Relaxed crystal structures

SbSeS5 (P1), relaxed in r2SCAN+rVV10:
{"group": "P1", "cell": {"a": 6.346, "b": 7.174, "c": 9.685, "alpha": 68.86, "beta": 75.93, "gamma": 78.93}, "sites": [["Sb", "1a", 0, 0, 0], ["Sb", "1a", 0.3281, 1.0603, 0.282], ["Se", "1a", 0.1411, 0.1868, 0.5939], ["Se", "1a", 0.8353, 0.6874, 0.5492], ["S", "1a", -0.0565, -0.0406, 0.7675], ["S", "1a", 0.3806, 0.0939, -0.1107], ["S", "1a", 0.5125, 0.9137, 0.0753], ["S", "1a", 0.3535, 0.7039, 0.4556], ["S", "1a", 0.5756, 0.4494, 0.2105], ["S", "1a", 0.4749, 0.6906, 0.6359], ["S", "1a", 0.5967, 0.447, -0.0062], ["S", "1a", 0.6552, 1.1477, 0.3288], ["S", "1a", 0.9225, 0.3727, -0.0781], ["S", "1a", 0.9187, 0.4301, 0.4647]]}

Hf3Ni3Sb4 (I-43d), relaxed in optB88-vdW:
{"group": "I-43d", "cell": {"a": 9.093}, "sites": [["Hf", "12a", 0.375, 0, 0.25], ["Ni", "12b", 0.875, 0, 0.25], ["Sb", "16c", 0.0833, 0.0833, 0.0833]]}

LiGeSbSe3 (P1), relaxed in r2SCAN+rVV10:
{"group": "P1", "cell": {"a": 4.157, "b": 5.684, "c": 6.855, "alpha": 66.68, "beta": 73.88, "gamma": 93.2}, "sites": [["Li", "1a", 0, 0, 0], ["Sb", "1a", 0.3169, 0.3455, 0.3275], ["Ge", "1a", 0.6527, 0.6808, 0.6616], ["Se", "1a", 0.0635, 0.4978, -0.0125], ["Se", "1a", 0.4001, 0.8164, 0.3289], ["Se", "1a", 0.7257, 0.135, 0.669]]}
